Relaxed structures: Li2VSe2

In Li2VSe2, every Se atom was replaced by S or Te. Each began in the structure of Li2VSe2, and the atoms and the lattice relaxed within its symmetry.

Li2VTe2 (P-4m2), held on the lattice of Li2VSe2, spin-polarized, relaxed in PBE (VASP):
{"group": "P-4m2", "cell": {"a": 4.227, "c": 6.006}, "sites": [["Li", "1a", 0, 0, 0], ["Li", "1d", 0, 0, 0.5], ["Te", "2g", 0, 0.5, 0.2341], ["V", "1c", 0.5, 0.5, 0.5]]}
